Relaxed surfaces of BNi12Pd4 (Im-3m)

Miller indices refer to the conventional cell with roughly a = 7.3 Å. A slab's termination, or an adsorbate's site, needn't be the most stable one. Unless it was free, the lattice is the bulk crystal's, which may come from another functional.

A (111) slab (5 B, 60 Ni and 20 Pd atoms, net moment 48.7 μB), relaxed in r2SCAN with the first 35 atoms held:
85
Lattice="10.3111 0 0 5.1555 8.9296 0 0 0 23.8198" pbc="T T F"
B 0 0 6.41
Ni 5.156 1.4 6.902
Pd 2.562 1.479 6.919
Pd 7.749 1.479 6.919
Ni 3.79 3.765 6.902
Ni 6.521 3.765 6.902
Pd 5.156 5.971 6.919
Pd 10.311 5.953 6.905
Ni 9.017 3.743 6.968
Ni 11.605 3.743 6.968
Ni 7.75 5.937 6.968
Ni 12.872 5.937 6.968
Ni 9.044 8.179 6.968
Ni 11.578 8.179 6.968
Ni 10.311 1.736 7.055
Ni 6.659 8.062 7.055
Ni 13.963 8.062 7.055
B 5.156 2.977 7.988
Pd 0 0 9.047
Ni 2.578 0 9.047
Pd 5.156 0 9.047
Ni 7.733 0 9.047
Ni 1.289 2.232 9.047
Ni 9.022 2.232 9.047
Ni 10.311 4.368 8.979
Pd 2.578 4.465 9.047
Pd 7.733 4.465 9.047
Ni 3.867 6.697 9.047
Ni 6.444 6.697 9.047
Ni 8.938 6.746 8.979
Ni 11.684 6.746 8.979
Ni 3.783 2.184 9.116
Ni 6.528 2.184 9.116
Ni 5.156 4.562 9.116
B 10.311 5.953 10.099
Ni 1.394 0.805 11.071
Ni 8.918 0.805 11.071
Ni 5.156 7.321 11.071
Ni 3.874 0.738 11.154
Ni 6.437 0.738 11.154
Ni 2.576 2.986 11.154
Pd 5.156 2.977 11.156
Ni 7.735 2.986 11.154
Pd 10.311 2.977 11.165
Ni 3.858 5.206 11.154
Ni 6.453 5.206 11.154
Ni 8.931 5.156 11.22
Ni 11.691 5.156 11.22
Pd 7.734 7.441 11.165
Pd 12.888 7.441 11.165
Ni 10.311 7.546 11.22
B 0 0 12.145
Ni 5.156 1.401 13.201
Pd 2.582 1.491 13.24
Pd 7.729 1.491 13.24
Ni 3.791 3.764 13.201
Ni 6.52 3.764 13.201
Pd 5.156 5.949 13.24
Pd 10.311 5.953 13.244
Ni 10.311 1.552 13.316
Ni 9.03 3.718 13.283
Ni 11.593 3.718 13.283
Ni 7.735 5.961 13.283
Ni 12.887 5.961 13.283
Ni 6.5 8.154 13.316
Ni 9.016 8.18 13.283
Ni 11.606 8.18 13.283
Ni 14.123 8.154 13.316
B 5.156 2.977 14.355
Ni 9.057 2.254 15.316
Ni 11.565 2.254 15.316
Ni 10.311 4.405 15.291
Ni 6.481 6.717 15.316
Ni 8.971 6.727 15.291
Ni 11.651 6.727 15.291
Ni 14.141 6.717 15.316
Ni 7.735 8.888 15.316
Ni 12.888 8.888 15.316
Pd 0 0 15.401
Ni 3.769 2.176 15.396
Ni 6.542 2.176 15.396
Pd 7.758 4.479 15.385
Pd 12.864 4.479 15.385
Ni 5.156 4.578 15.396
Pd 10.311 8.901 15.385

A (111) slab with H2O added as an adsorbate (5 B, 2 H, 60 Ni, 1 O and 20 Pd atoms, net moment 47 μB), relaxed in r2SCAN with the first 35 atoms held:
88
Lattice="10.3111 0 0 5.1555 8.9296 0 0 0 23.8198" pbc="T T F"
B 0 0 6.41
Ni 5.156 1.4 6.902
Pd 2.562 1.479 6.919
Pd 7.749 1.479 6.919
Ni 3.79 3.765 6.902
Ni 6.521 3.765 6.902
Pd 5.156 5.971 6.919
Pd 10.311 5.953 6.905
Ni 9.017 3.743 6.968
Ni 11.605 3.743 6.968
Ni 7.75 5.937 6.968
Ni 12.872 5.937 6.968
Ni 9.044 8.179 6.968
Ni 11.578 8.179 6.968
Ni 10.311 1.736 7.055
Ni 6.659 8.062 7.055
Ni 13.963 8.062 7.055
B 5.156 2.977 7.988
Pd 0 0 9.047
Ni 2.578 0 9.047
Pd 5.156 0 9.047
Ni 7.733 0 9.047
Ni 1.289 2.232 9.047
Ni 9.022 2.232 9.047
Ni 10.311 4.368 8.979
Pd 2.578 4.465 9.047
Pd 7.733 4.465 9.047
Ni 3.867 6.697 9.047
Ni 6.444 6.697 9.047
Ni 8.938 6.746 8.979
Ni 11.684 6.746 8.979
Ni 3.783 2.184 9.116
Ni 6.528 2.184 9.116
Ni 5.156 4.562 9.116
B 10.311 5.953 10.099
Ni 1.391 0.802 11.067
Ni 8.92 0.802 11.067
Ni 2.577 2.984 11.149
Ni 7.734 2.984 11.149
Ni 5.156 7.315 11.085
Ni 3.88 0.741 11.156
Ni 6.431 0.741 11.156
Pd 5.156 2.983 11.155
Pd 10.311 2.978 11.16
Ni 3.863 5.207 11.167
Ni 6.448 5.207 11.167
Ni 8.929 5.157 11.215
Ni 11.693 5.157 11.215
Pd 7.734 7.439 11.164
Pd 12.888 7.439 11.164
Ni 10.311 7.548 11.214
B 10.311 0.003 12.142
Ni 5.156 1.434 13.221
Pd 2.574 1.484 13.222
Pd 7.737 1.484 13.222
Ni 3.788 3.756 13.211
Ni 6.523 3.756 13.211
Pd 10.311 5.954 13.235
Ni 10.311 1.55 13.312
Ni 9.034 3.714 13.272
Ni 11.588 3.714 13.272
Pd 5.156 5.914 13.297
Ni 7.736 5.959 13.28
Ni 12.886 5.959 13.28
Ni 6.491 8.139 13.31
Ni 14.131 8.139 13.31
Ni 9.02 8.186 13.278
Ni 11.602 8.186 13.278
B 5.156 3.034 14.391
Ni 9.056 2.249 15.303
Ni 11.566 2.249 15.303
Ni 10.311 4.401 15.282
Ni 6.514 6.733 15.318
Ni 8.982 6.727 15.285
Ni 11.64 6.727 15.285
Ni 14.108 6.733 15.318
Ni 7.737 8.889 15.299
Ni 12.885 8.889 15.299
Ni 3.767 2.167 15.365
Ni 6.544 2.167 15.365
Pd 7.778 4.478 15.373
Pd 12.844 4.478 15.373
Pd 5.156 8.923 15.395
Pd 10.311 8.901 15.385
Ni 5.156 4.598 15.561
O 5.156 4.464 17.626
H 4.384 3.913 17.826
H 5.927 3.913 17.826

A (111) slab with H2O added as an adsorbate (5 B, 2 H, 60 Ni, 1 O and 20 Pd atoms, net moment 46.9 μB), relaxed in r2SCAN with the first 50 atoms held:
88
Lattice="10.3111 0 0 5.1555 8.9296 0 0 0 23.8198" pbc="T T F"
Pd 0 0 5.918
Ni 3.772 2.178 5.925
Ni 6.539 2.178 5.925
Pd 7.758 4.479 5.938
Pd 12.864 4.479 5.938
Ni 5.156 4.575 5.925
Pd 10.311 8.901 5.938
Ni 9.055 2.255 5.999
Ni 11.567 2.255 5.999
Ni 10.311 4.402 6.031
Ni 6.481 6.714 5.999
Ni 8.968 6.728 6.031
Ni 11.654 6.728 6.031
Ni 14.142 6.714 5.999
Ni 7.737 8.89 5.999
Ni 12.885 8.89 5.999
B 5.156 2.977 6.97
Ni 10.311 1.57 7.991
Ni 9.028 3.72 8.042
Ni 11.594 3.72 8.042
Ni 7.736 5.959 8.042
Ni 12.887 5.959 8.042
Ni 6.515 8.144 7.991
Ni 14.107 8.144 7.991
Ni 9.018 8.181 8.042
Ni 11.604 8.181 8.042
Ni 5.156 1.4 8.124
Pd 2.58 1.489 8.077
Pd 7.731 1.489 8.077
Ni 3.79 3.765 8.124
Ni 6.521 3.765 8.124
Pd 5.156 5.951 8.077
Pd 10.311 5.953 8.071
B 0 0 9.116
Ni 8.938 5.16 10.099
Ni 11.684 5.16 10.099
Ni 10.311 7.538 10.099
Ni 3.867 0.744 10.168
Ni 6.444 0.744 10.168
Ni 1.373 0.793 10.237
Ni 8.938 0.793 10.237
Ni 2.578 2.977 10.168
Pd 5.156 2.977 10.168
Ni 7.733 2.977 10.168
Pd 10.311 2.977 10.168
Ni 3.867 5.209 10.168
Ni 6.444 5.209 10.168
Ni 5.156 7.344 10.237
Pd 7.733 7.441 10.168
Pd 12.889 7.441 10.168
B 10.305 5.955 11.208
Ni 2.614 0.006 12.244
Pd 5.165 -0.001 12.246
Ni 3.793 2.188 12.236
Ni 6.492 2.201 12.229
Ni 5.155 4.542 12.229
Pd 7.731 4.457 12.247
Ni 6.45 6.661 12.243
Ni 7.721 0.011 12.269
Ni 1.312 2.25 12.254
Ni 8.994 2.243 12.257
Ni 10.319 4.39 12.339
Pd 2.603 4.454 12.287
Ni 3.869 6.68 12.264
Ni 11.67 6.725 12.335
Pd 0.017 0 12.376
Ni 8.954 6.732 12.355
B 5.118 2.994 13.387
Ni 6.797 7.962 14.245
Ni 10.288 1.819 14.264
Ni 9.004 3.763 14.339
Ni 11.607 3.752 14.332
Ni 7.779 5.869 14.349
Ni 12.885 5.96 14.327
Ni 13.96 8.068 14.292
Ni 9.11 8.183 14.344
Ni 11.592 8.18 14.332
Pd 2.503 1.422 14.396
Ni 5.15 1.378 14.403
Pd 7.745 1.484 14.394
Ni 6.536 3.766 14.408
Pd 5.176 5.999 14.388
Pd 10.333 5.952 14.431
Ni 3.767 3.761 14.567
B 0.128 0.008 14.652
O 3.741 3.744 16.635
H 3.038 3.125 16.88
H 3.434 4.617 16.915

A (111) slab with NH3 added as an adsorbate (5 B, 3 H, 1 N, 60 Ni and 20 Pd atoms, net moment 47.2 μB), relaxed in r2SCAN with the first 50 atoms held:
89
Lattice="10.3111 0 0 5.1555 8.9296 0 0 0 23.8198" pbc="T T F"
Pd 0 0 5.918
Ni 3.772 2.178 5.925
Ni 6.539 2.178 5.925
Pd 7.758 4.479 5.938
Pd 12.864 4.479 5.938
Ni 5.156 4.575 5.925
Pd 10.311 8.901 5.938
Ni 9.055 2.255 5.999
Ni 11.567 2.255 5.999
Ni 10.311 4.402 6.031
Ni 6.481 6.714 5.999
Ni 8.968 6.728 6.031
Ni 11.654 6.728 6.031
Ni 14.142 6.714 5.999
Ni 7.737 8.89 5.999
Ni 12.885 8.89 5.999
B 5.156 2.977 6.97
Ni 10.311 1.57 7.991
Ni 9.028 3.72 8.042
Ni 11.594 3.72 8.042
Ni 7.736 5.959 8.042
Ni 12.887 5.959 8.042
Ni 6.515 8.144 7.991
Ni 14.107 8.144 7.991
Ni 9.018 8.181 8.042
Ni 11.604 8.181 8.042
Ni 5.156 1.4 8.124
Pd 2.58 1.489 8.077
Pd 7.731 1.489 8.077
Ni 3.79 3.765 8.124
Ni 6.521 3.765 8.124
Pd 5.156 5.951 8.077
Pd 10.311 5.953 8.071
B 0 0 9.116
Ni 8.938 5.16 10.099
Ni 11.684 5.16 10.099
Ni 10.311 7.538 10.099
Ni 3.867 0.744 10.168
Ni 6.444 0.744 10.168
Ni 1.373 0.793 10.237
Ni 8.938 0.793 10.237
Ni 2.578 2.977 10.168
Pd 5.156 2.977 10.168
Ni 7.733 2.977 10.168
Pd 10.311 2.977 10.168
Ni 3.867 5.209 10.168
Ni 6.444 5.209 10.168
Ni 5.156 7.344 10.237
Pd 7.733 7.441 10.168
Pd 12.889 7.441 10.168
B 10.311 5.953 11.204
Pd 0 0 12.236
Ni 3.795 2.191 12.224
Ni 6.516 2.191 12.224
Ni 5.156 4.547 12.224
Ni 2.577 0.006 12.286
Pd 5.156 0.004 12.265
Ni 7.734 0.006 12.286
Ni 1.294 2.229 12.286
Ni 9.017 2.229 12.286
Ni 10.311 4.381 12.339
Pd 2.581 4.463 12.265
Pd 7.73 4.463 12.265
Ni 3.872 6.695 12.286
Ni 6.439 6.695 12.286
Ni 8.95 6.739 12.339
Ni 11.673 6.739 12.339
B 5.156 2.977 13.384
Ni 10.311 1.551 14.308
Ni 9.065 3.69 14.337
Ni 11.558 3.69 14.337
Ni 7.728 6.005 14.337
Ni 12.894 6.005 14.337
Ni 6.499 8.154 14.308
Ni 8.974 8.164 14.337
Ni 11.648 8.164 14.337
Ni 14.123 8.154 14.308
Ni 5.156 1.377 14.423
Pd 2.572 1.485 14.413
Pd 7.739 1.485 14.413
Ni 3.77 3.776 14.423
Ni 6.541 3.776 14.423
Pd 5.156 5.96 14.413
Pd 10.311 5.953 14.416
B 0 0 15.445
N 0 0 17.028
H 0.83 0.479 17.377
H 9.481 0.479 17.377
H 5.156 7.972 17.377

A (111) slab (5 B, 60 Ni and 20 Pd atoms, net moment 47 μB), relaxed in r2SCAN with the first 50 atoms held:
85
Lattice="10.3111 0 0 5.1555 8.9296 0 0 0 23.8198" pbc="T T F"
Pd 0 0 5.918
Ni 3.772 2.178 5.925
Ni 6.539 2.178 5.925
Pd 7.758 4.479 5.938
Pd 12.864 4.479 5.938
Ni 5.156 4.575 5.925
Pd 10.311 8.901 5.938
Ni 9.055 2.255 5.999
Ni 11.567 2.255 5.999
Ni 10.311 4.402 6.031
Ni 6.481 6.714 5.999
Ni 8.968 6.728 6.031
Ni 11.654 6.728 6.031
Ni 14.142 6.714 5.999
Ni 7.737 8.89 5.999
Ni 12.885 8.89 5.999
B 5.156 2.977 6.97
Ni 10.311 1.57 7.991
Ni 9.028 3.72 8.042
Ni 11.594 3.72 8.042
Ni 7.736 5.959 8.042
Ni 12.887 5.959 8.042
Ni 6.515 8.144 7.991
Ni 14.107 8.144 7.991
Ni 9.018 8.181 8.042
Ni 11.604 8.181 8.042
Ni 5.156 1.4 8.124
Pd 2.58 1.489 8.077
Pd 7.731 1.489 8.077
Ni 3.79 3.765 8.124
Ni 6.521 3.765 8.124
Pd 5.156 5.951 8.077
Pd 10.311 5.953 8.071
B 0 0 9.116
Ni 8.938 5.16 10.099
Ni 11.684 5.16 10.099
Ni 10.311 7.538 10.099
Ni 3.867 0.744 10.168
Ni 6.444 0.744 10.168
Ni 1.373 0.793 10.237
Ni 8.938 0.793 10.237
Ni 2.578 2.977 10.168
Pd 5.156 2.977 10.168
Ni 7.733 2.977 10.168
Pd 10.311 2.977 10.168
Ni 3.867 5.209 10.168
Ni 6.444 5.209 10.168
Ni 5.156 7.344 10.237
Pd 7.733 7.441 10.168
Pd 12.889 7.441 10.168
B 10.311 5.953 11.211
Ni 3.793 2.19 12.215
Ni 6.519 2.19 12.215
Ni 5.156 4.55 12.215
Ni 2.601 0.01 12.261
Pd 5.156 0.008 12.253
Ni 7.71 0.01 12.261
Ni 1.309 2.248 12.261
Ni 9.002 2.248 12.261
Pd 2.584 4.461 12.253
Pd 7.727 4.461 12.253
Ni 3.864 6.672 12.261
Ni 6.448 6.672 12.261
Pd 0 0 12.373
Ni 10.311 4.389 12.354
Ni 8.956 6.735 12.354
Ni 11.666 6.735 12.354
B 5.156 2.977 13.348
Ni 10.311 1.815 14.262
Ni 8.994 3.761 14.346
Ni 11.628 3.761 14.346
Ni 7.755 5.909 14.346
Ni 12.867 5.909 14.346
Ni 6.727 8.022 14.262
Ni 13.895 8.022 14.262
Ni 9.071 8.189 14.346
Ni 11.551 8.189 14.346
Ni 5.156 1.399 14.422
Pd 2.549 1.472 14.4
Pd 7.762 1.472 14.4
Ni 3.789 3.765 14.422
Ni 6.522 3.765 14.422
Pd 5.156 5.986 14.4
Pd 10.311 5.953 14.439
B 0 0 14.669
